Relaxed structures from a DFT study of the C54 TiSi2(001) / 6.8 C atoms per nm² / C54 TiSi2(001) junction

They can include metastable forms and reference structures, such as a clean host or a free molecule. Learned potentials proposed many of the starting structures, and made any amorphous part.

The stack (4 C, 60 Si and 30 Ti atoms), relaxed in r2SCAN under constraints:
94
Lattice="8.2279 0 0 -4.1139 7.1682 0 0 0 35" pbc="T T F"
Ti 2.057 1.195 6.5
Si 4.834 1.195 6.5
Si 7.508 1.195 6.5
Ti -2.057 3.584 6.5
Si 0.72 3.584 6.5
Si 3.394 3.584 6.5
Si -3.394 5.973 6.5
Si -0.72 5.973 6.5
Ti 2.057 5.973 6.5
Ti 0 0 8.63
Si 2.777 0 8.63
Si 5.451 0 8.63
Si -1.337 2.389 8.63
Si 1.337 2.389 8.63
Ti 4.114 2.389 8.63
Ti 0 4.779 8.63
Si 2.777 4.779 8.63
Si 5.451 4.779 8.63
Si 0.732 1.187 10.787
Si 3.364 1.207 10.785
Ti 6.17 1.194 10.774
Si -0.724 3.578 10.776
Ti 2.059 3.573 10.779
Si 4.84 3.588 10.772
Ti -2.059 5.98 10.769
Si 0.722 5.977 10.779
Si 3.394 5.967 10.77
Si 1.374 0.001 12.935
Ti 4.134 0.03 12.915
Ti 0.012 2.386 12.917
Si 5.404 2.42 12.887
Si -1.35 4.765 12.874
Si 1.375 4.783 12.893
Ti 4.088 4.752 12.917
Si 2.788 7.141 12.883
Si 2.813 2.387 12.979
Si 7.299 1.239 14.925
Si -0.412 5.789 14.869
Si -3.312 5.89 14.963
Si 4.703 1.358 15.113
Si 0.676 3.594 15.094
Ti 6.171 3.571 15.126
Ti 2.118 5.965 15.087
Ti 2.031 1.139 15.197
Si 3.369 3.591 15.204
C -1.788 5.589 16.047
C 4.03 7.146 15.99
C -0.285 3.187 16.723
C 3.931 0.877 16.771
Ti 5.931 1.967 17.615
Ti 1.775 4.285 17.551
Si -1.209 4.512 17.633
Si 3.246 6.537 17.624
Si 4.472 4.254 17.676
Si 0.668 6.655 17.674
Ti -2.327 6.821 17.694
Si 0.54 1.925 17.806
Si 3.028 2.064 17.819
Ti -0.263 0.716 19.813
Si 5.206 0.752 19.81
Si -1.582 3.142 19.81
Si 1.078 3.186 19.839
Si -3.084 5.519 19.823
Ti -0.252 5.54 19.812
Si 2.522 5.47 19.819
Si 2.566 0.75 19.865
Ti 3.878 3.151 19.901
Si -0.962 1.944 21.943
Ti 1.814 6.722 21.948
Ti 1.814 1.949 21.963
Si 4.609 1.923 21.981
Ti -2.305 4.332 21.957
Si 0.467 4.339 21.96
Si 3.143 4.348 21.984
Si -3.621 6.715 21.956
Si -0.969 6.717 21.967
Si 1.092 0.748 24.109
Ti 3.869 0.748 24.109
Si 6.646 0.748 24.109
Ti -0.245 3.137 24.109
Si 2.532 3.137 24.109
Si 5.206 3.137 24.109
Si -1.582 5.526 24.109
Si 1.092 5.526 24.109
Ti 3.869 5.526 24.109
Si 0.475 1.942 26.24
Si 3.149 1.942 26.24
Ti 5.926 1.942 26.24
Si -0.965 4.332 26.24
Ti 1.812 4.332 26.24
Si 4.589 4.332 26.24
Ti -2.302 6.721 26.24
Si 0.475 6.721 26.24
Si 3.149 6.721 26.24

The stack (4 C, 60 Si and 30 Ti atoms), relaxed in r2SCAN under constraints:
94
Lattice="8.2279 0 0 -4.1139 7.1682 0 0 0 35" pbc="T T F"
Ti 2.057 1.195 6.5
Si 4.834 1.195 6.5
Si 7.508 1.195 6.5
Ti -2.057 3.584 6.5
Si 0.72 3.584 6.5
Si 3.394 3.584 6.5
Si -3.394 5.973 6.5
Si -0.72 5.973 6.5
Ti 2.057 5.973 6.5
Ti 0 0 8.63
Si 2.777 0 8.63
Si 5.451 0 8.63
Si -1.337 2.389 8.63
Si 1.337 2.389 8.63
Ti 4.114 2.389 8.63
Ti 0 4.779 8.63
Si 2.777 4.779 8.63
Si 5.451 4.779 8.63
Si 0.714 1.204 10.754
Si 3.392 1.194 10.778
Ti 6.172 1.195 10.79
Si -0.74 3.593 10.776
Ti 2.057 3.586 10.782
Si 4.841 3.593 10.766
Ti -2.054 5.971 10.778
Si 0.735 5.968 10.774
Si 3.386 5.981 10.787
Si 1.367 0.054 12.862
Ti 0.014 2.396 12.896
Si 2.79 2.381 12.902
Si 5.433 2.428 12.898
Si -1.298 4.768 12.935
Si 1.314 4.806 12.913
Ti 4.1 4.76 12.915
Ti -0.006 7.128 12.907
Si 2.788 7.136 12.929
Si 5.029 1.099 14.9
Si -3.13 5.945 14.863
Si -0.701 1.329 15.031
Si 0.586 3.644 15.039
Ti 2.068 1.256 15.11
Si 3.266 3.684 15.096
Ti 6.11 3.582 15.197
Si -0.667 5.908 15.194
Ti 1.998 5.984 15.23
C 0.323 0.072 16.018
C 4.128 2.224 16.016
C -0.35 2.8 16.602
C 3.138 4.782 16.676
Ti 5.919 1.5 17.448
Ti -2.244 6.284 17.398
Si 0.425 6.358 17.477
Si 3.275 6.429 17.493
Si 0.561 1.411 17.587
Si 3.214 1.407 17.567
Ti 1.612 3.771 17.564
Si 4.46 3.792 17.558
Si -1.235 3.971 17.715
Si 2.51 0.272 19.713
Si 5.123 0.311 19.681
Ti 7.921 0.292 19.687
Si 6.572 2.64 19.722
Ti 3.783 2.674 19.72
Ti -0.273 5.102 19.695
Si 2.451 5.078 19.725
Si 5.119 5.091 19.661
Si 1.015 2.668 19.769
Si 4.535 1.483 21.837
Si 0.407 3.879 21.85
Si 3.071 3.887 21.839
Ti 5.855 3.876 21.828
Si -1.046 6.255 21.839
Ti 1.745 6.27 21.848
Si 4.54 6.253 21.824
Ti 1.753 1.472 21.852
Si 7.194 1.474 21.85
Si 1.026 0.289 23.988
Ti 3.803 0.289 23.988
Si 6.58 0.289 23.988
Ti -0.311 2.679 23.988
Si 2.466 2.679 23.988
Si 5.14 2.679 23.988
Si -1.648 5.068 23.988
Si 1.026 5.068 23.988
Ti 3.803 5.068 23.988
Si 0.409 1.484 26.118
Si 3.083 1.484 26.118
Ti 5.86 1.484 26.118
Si -1.031 3.873 26.118
Ti 1.746 3.873 26.118
Si 4.523 3.873 26.118
Ti -2.368 6.263 26.118
Si 0.409 6.263 26.118
Si 3.083 6.263 26.118

The stack (4 C, 60 Si and 30 Ti atoms), relaxed in r2SCAN under constraints:
94
Lattice="8.2279 0 0 -4.1139 7.1682 0 0 0 35" pbc="T T F"
Ti 2.057 1.195 6.5
Si 4.834 1.195 6.5
Si 7.508 1.195 6.5
Ti -2.057 3.584 6.5
Si 0.72 3.584 6.5
Si 3.394 3.584 6.5
Si -3.394 5.973 6.5
Si -0.72 5.973 6.5
Ti 2.057 5.973 6.5
Ti 0 0 8.63
Si 2.777 0 8.63
Si 5.451 0 8.63
Si -1.337 2.389 8.63
Si 1.337 2.389 8.63
Ti 4.114 2.389 8.63
Ti 0 4.779 8.63
Si 2.777 4.779 8.63
Si 5.451 4.779 8.63
Ti -2.051 5.957 10.748
Si 0.715 1.219 10.775
Si 3.383 1.197 10.76
Ti 6.169 1.198 10.803
Si -0.722 3.573 10.819
Ti 2.055 3.597 10.759
Si 4.863 3.557 10.771
Si 0.733 5.969 10.778
Si 3.372 5.989 10.778
Si 2.804 2.415 12.834
Si -2.763 7.136 12.819
Si -1.329 4.789 12.932
Si 1.342 4.802 12.93
Ti 4.127 4.755 12.863
Ti -0.007 7.163 12.885
Si 6.881 0.011 12.965
Ti 0.046 2.407 13.001
Si 5.462 2.422 12.983
Ti 2.065 1.128 14.905
Si 4.641 6.099 14.864
Si 3.331 3.824 15.023
Si -0.55 5.977 15.036
Si 4.873 1.102 15.065
Si 0.709 3.724 15.136
Si -0.705 1.264 15.227
Ti -1.999 3.686 15.196
Ti 2.121 6.012 15.22
C 3.578 2.222 15.851
C -2.171 5.957 16.005
C 0.591 6.975 16.562
C 2.686 1.681 16.896
Ti 0.512 0.149 17.382
Si -1.008 2.56 17.42
Ti 0.424 4.94 17.527
Si 3.248 4.968 17.534
Si -2.4 4.946 17.621
Ti 4.522 2.629 17.725
Si 2.028 7.131 17.741
Si 3.303 0.169 17.758
Si 1.45 2.69 17.755
Ti 6.604 1.401 19.737
Si 3.862 6.18 19.707
Si 1.183 1.345 19.756
Si 3.882 1.383 19.834
Si -0.303 3.782 19.751
Ti 2.518 3.796 19.787
Si 5.31 3.773 19.831
Si 1.162 6.142 19.789
Ti -1.591 6.158 19.755
Si 1.776 0.188 21.895
Ti 4.571 0.183 21.92
Si 7.358 0.194 21.877
Ti 0.449 2.576 21.89
Si 3.216 2.576 21.914
Si 5.899 2.574 21.911
Si -0.866 4.969 21.901
Si 1.784 4.965 21.906
Ti 4.554 4.983 21.905
Si -0.271 1.386 24.047
Ti 2.506 1.386 24.047
Si 5.283 1.386 24.047
Ti -1.608 3.776 24.047
Si 1.169 3.776 24.047
Si 3.843 3.776 24.047
Si -2.945 6.165 24.047
Si -0.271 6.165 24.047
Ti 2.506 6.165 24.047
Ti 0.449 0.192 26.178
Si 3.226 0.192 26.178
Si 5.9 0.192 26.178
Si -0.888 2.581 26.178
Si 1.786 2.581 26.178
Ti 4.563 2.581 26.178
Si -2.328 4.97 26.178
Ti 0.449 4.97 26.178
Si 3.226 4.97 26.178

The stack (4 C, 66 Si and 33 Ti atoms), relaxed in r2SCAN under constraints:
103
Lattice="8.2279 0 0 -4.1139 7.1682 0 0 0 35" pbc="T T F"
Ti 2.057 1.195 6.5
Si 4.834 1.195 6.5
Si 7.508 1.195 6.5
Ti -2.057 3.584 6.5
Si 0.72 3.584 6.5
Si 3.394 3.584 6.5
Si -3.394 5.973 6.5
Si -0.72 5.973 6.5
Ti 2.057 5.973 6.5
Ti 0 0 8.63
Si 2.777 0 8.63
Si 5.451 0 8.63
Si -1.337 2.389 8.63
Si 1.337 2.389 8.63
Ti 4.114 2.389 8.63
Ti 0 4.779 8.63
Si 2.777 4.779 8.63
Si 5.451 4.779 8.63
Si 0.733 1.199 10.775
Si 3.382 1.189 10.775
Ti 6.172 1.195 10.775
Si -0.736 3.581 10.772
Ti 2.057 3.582 10.774
Si 4.845 3.586 10.778
Ti -2.058 5.974 10.775
Si 0.733 5.982 10.769
Si 3.383 5.971 10.778
Si 1.342 0.002 12.909
Ti 4.113 0.001 12.927
Si 6.89 0.009 12.909
Ti 0.001 2.392 12.92
Si 2.778 2.385 12.907
Si 5.456 2.384 12.905
Si -1.332 4.775 12.911
Si 1.338 4.794 12.892
Ti 4.113 4.779 12.932
Si 7.535 1.136 15.034
Si 4.825 1.254 15.033
Si 3.402 3.509 15.032
Si 0.723 3.653 15.011
Si -0.689 5.902 15.049
Si -3.389 6.038 15.024
Ti 2.066 1.187 15.13
Ti 6.169 3.586 15.108
Ti 2.047 5.968 15.11
Si -0.402 3.501 17.124
C 2.09 1.066 17.243
C 2.091 5.892 17.242
Ti 6.189 1.162 17.307
C 6.09 3.454 17.287
Ti 2.057 3.581 17.337
Si 4.407 3.868 17.316
Ti -2.066 5.934 17.317
Si 0.373 6.298 17.254
Si 3.783 1.498 17.43
Si 3.801 6.212 17.357
Si 0.376 1.342 17.477
C 0.027 4.701 18.57
Ti 2.074 1.163 19.494
Ti -1.993 3.596 19.477
Ti 2.009 5.893 19.468
Si 7.525 1.104 19.635
Si 4.853 1.221 19.615
Si 3.478 3.518 19.602
Si 4.784 5.986 19.612
Si 0.922 3.469 19.747
Si -0.867 6.005 19.697
Si 2.81 2.355 21.725
Si 5.47 2.386 21.717
Si -1.336 4.725 21.744
Si 1.359 4.781 21.75
Ti 4.125 4.755 21.746
Si -2.782 7.148 21.722
Si 2.778 7.109 21.72
Ti 0.021 7.151 21.729
Ti -0.004 2.349 21.755
Si 0.749 1.164 23.877
Si 3.388 1.165 23.87
Ti 6.182 1.166 23.858
Si -0.719 3.556 23.881
Ti 2.067 3.556 23.86
Si 4.854 3.554 23.874
Ti -2.047 5.943 23.859
Si 3.394 5.944 23.876
Si 0.736 5.95 23.877
Si -1.327 2.361 26.014
Si 1.347 2.361 26.014
Ti 4.124 2.361 26.014
Ti 0.01 4.75 26.014
Si 2.787 4.75 26.014
Si 5.461 4.75 26.014
Si -1.327 7.14 26.014
Si 1.347 7.14 26.014
Ti 4.124 7.14 26.014
Ti 2.067 1.166 28.145
Si 4.844 1.166 28.145
Si 7.518 1.166 28.145
Si 0.73 3.556 28.145
Si 3.404 3.556 28.145
Ti 6.181 3.556 28.145
Si -3.384 5.945 28.145
Si -0.71 5.945 28.145
Ti 2.067 5.945 28.145

The stack (4 C, 58 Si and 29 Ti atoms), relaxed in r2SCAN under constraints:
91
Lattice="8.2279 0 0 -4.1139 7.1682 0 0 0 35" pbc="T T F"
Ti 2.057 1.195 6.5
Si 4.834 1.195 6.5
Si 7.508 1.195 6.5
Ti -2.057 3.584 6.5
Si 0.72 3.584 6.5
Si 3.394 3.584 6.5
Si -3.394 5.973 6.5
Si -0.72 5.973 6.5
Ti 2.057 5.973 6.5
Ti 0 0 8.63
Si 2.777 0 8.63
Si 5.451 0 8.63
Si -1.337 2.389 8.63
Si 1.337 2.389 8.63
Ti 4.114 2.389 8.63
Ti 0 4.779 8.63
Si 2.777 4.779 8.63
Si 5.451 4.779 8.63
Si 0.709 1.203 10.773
Si 3.413 1.207 10.763
Ti 6.181 1.161 10.77
Si -0.709 3.576 10.774
Ti 2.047 3.618 10.77
Si 4.814 3.572 10.763
Ti -2.057 5.974 10.793
Si 0.731 5.968 10.807
Si 3.383 5.979 10.807
Si 2.587 2.336 12.757
Si 5.64 2.443 12.757
Si 1.301 0.028 12.878
Ti 4.118 0.062 12.913
Si -1.304 4.75 12.877
Ti 4.11 4.717 12.914
Ti 0 2.389 12.963
Si 1.38 4.877 13.044
Si 2.735 7.071 13.043
C 4.114 2.388 13.91
Si -0.811 5.854 14.989
Si -3.293 6.091 14.991
Ti 2.235 1.192 15.109
Si 7.521 1.169 15.105
Si 0.711 3.608 15.105
Ti 5.996 3.585 15.11
C 4.116 2.388 15.268
C 4.22 4.946 16.281
C -0.102 7 16.283
Si -1.321 2.352 17.241
Si 1.325 2.425 17.241
Si 2.626 4.883 17.247
Si 1.492 7.061 17.248
Ti 4.116 2.387 17.257
Ti -0.018 4.809 17.273
Ti -4.092 7.136 17.272
Si 2.616 0.108 17.486
Si -2.613 4.668 17.486
Si 0.719 1.201 19.432
Ti 6.162 1.193 19.41
Si -0.715 3.575 19.432
Ti 2.07 3.583 19.41
Si 3.384 5.939 19.426
Si 0.734 6.005 19.427
Si 3.432 1.208 19.475
Si 4.799 3.568 19.475
Ti -2.055 5.972 19.504
Si 1.313 0.014 21.587
Ti 0.002 2.388 21.569
Si 2.784 2.401 21.58
Si 5.448 2.376 21.58
Si -1.309 4.763 21.587
Si 1.331 4.779 21.558
Ti 4.117 4.779 21.585
Ti 0.001 7.165 21.585
Si 2.787 7.165 21.558
Ti 2.059 1.193 23.722
Si 4.836 1.193 23.722
Si 7.51 1.193 23.722
Ti -2.055 3.583 23.722
Si 0.722 3.583 23.722
Si 3.396 3.583 23.722
Si -3.392 5.972 23.722
Si -0.718 5.972 23.722
Ti 2.059 5.972 23.722
Si -1.335 2.388 25.853
Si 1.339 2.388 25.853
Ti 4.116 2.388 25.853
Ti 0.002 4.778 25.853
Si 2.779 4.778 25.853
Si 5.453 4.778 25.853
Ti -4.112 7.167 25.853
Si -1.335 7.167 25.853
Si 1.339 7.167 25.853

One of the parted halves (2 C, 30 Si and 15 Ti atoms), relaxed in r2SCAN with the first 18 atoms held:
47
Lattice="8.2279 0 0 -4.1139 7.1682 0 0 0 35" pbc="T T F"
Ti 2.057 1.195 6.5
Si 4.834 1.195 6.5
Si 7.508 1.195 6.5
Ti -2.057 3.584 6.5
Si 0.72 3.584 6.5
Si 3.394 3.584 6.5
Si -3.394 5.973 6.5
Si -0.72 5.973 6.5
Ti 2.057 5.973 6.5
Ti 0 0 8.63
Si 2.777 0 8.63
Si 5.451 0 8.63
Si -1.337 2.389 8.63
Si 1.337 2.389 8.63
Ti 4.114 2.389 8.63
Ti 0 4.779 8.63
Si 2.777 4.779 8.63
Si 5.451 4.779 8.63
Ti 2.057 3.584 10.747
Si 0.698 1.229 10.791
Si 3.378 1.209 10.758
Ti 6.162 1.191 10.768
Si -0.743 3.58 10.804
Si 4.858 3.588 10.804
Si 3.417 5.939 10.791
Ti -2.047 5.977 10.768
Si 0.737 5.96 10.758
Si 1.342 0.011 12.885
Ti 4.116 0 12.871
Si 5.418 2.337 12.943
Si 2.751 2.387 12.867
Si -1.299 4.831 12.942
Si 1.366 4.782 12.867
Si 2.775 7.158 12.885
Ti -0.04 2.406 13
Ti 4.158 4.762 12.999
Ti 1.846 1.318 15.003
Ti -2.055 3.585 14.98
Ti 2.276 5.848 15.003
Si 7.245 0.966 15.121
Si 4.746 1.108 15.114
Si 3.331 3.259 15.074
Si 0.785 3.911 15.075
Si -0.63 6.061 15.114
Si -3.132 6.204 15.119
C -0.089 2.439 15.451
C 4.213 4.726 15.451

One of the parted halves (2 C, 30 Si and 15 Ti atoms), relaxed in r2SCAN with the first 18 atoms held:
47
Lattice="8.2279 0 0 -4.1139 7.1682 0 0 0 35" pbc="T T F"
Si 1.035 0.815 24.101
Ti 3.812 0.815 24.101
Si 6.589 0.815 24.101
Ti -0.302 3.204 24.101
Si 2.475 3.204 24.101
Si 5.149 3.204 24.101
Si -1.639 5.594 24.101
Si 1.035 5.594 24.101
Ti 3.812 5.594 24.101
Si 0.418 2.01 26.232
Si 3.092 2.01 26.232
Ti 5.869 2.01 26.232
Si -1.022 4.399 26.232
Ti 1.755 4.399 26.232
Si 4.532 4.399 26.232
Ti -2.359 6.788 26.232
Si 0.418 6.788 26.232
Si 3.092 6.788 26.232
C -0.208 0.765 17.284
C -0.396 5.646 17.282
Si 3.181 2.095 17.621
Si 0.683 2.24 17.607
Si -1.278 4.168 17.61
Si 4.446 4.312 17.621
Ti 6.083 1.887 17.728
Ti 1.541 4.524 17.729
Si 3.031 6.46 17.653
Si 0.488 7.113 17.654
Ti -2.357 6.788 17.753
Ti -0.259 0.798 19.732
Ti -0.343 5.611 19.732
Si 2.511 0.867 19.791
Si -1.643 3.194 19.846
Si 1.038 3.214 19.845
Si -3.114 5.542 19.79
Si 5.176 0.818 19.863
Ti 3.812 3.205 19.861
Si 2.448 5.592 19.864
Si -1 1.975 21.94
Si 0.396 4.433 21.941
Si -3.672 6.793 21.928
Si -1.045 6.785 21.928
Ti 1.765 2.013 21.964
Si 4.549 1.996 21.973
Ti -2.368 4.395 21.964
Si 3.076 4.413 21.973
Ti 1.755 6.789 21.984
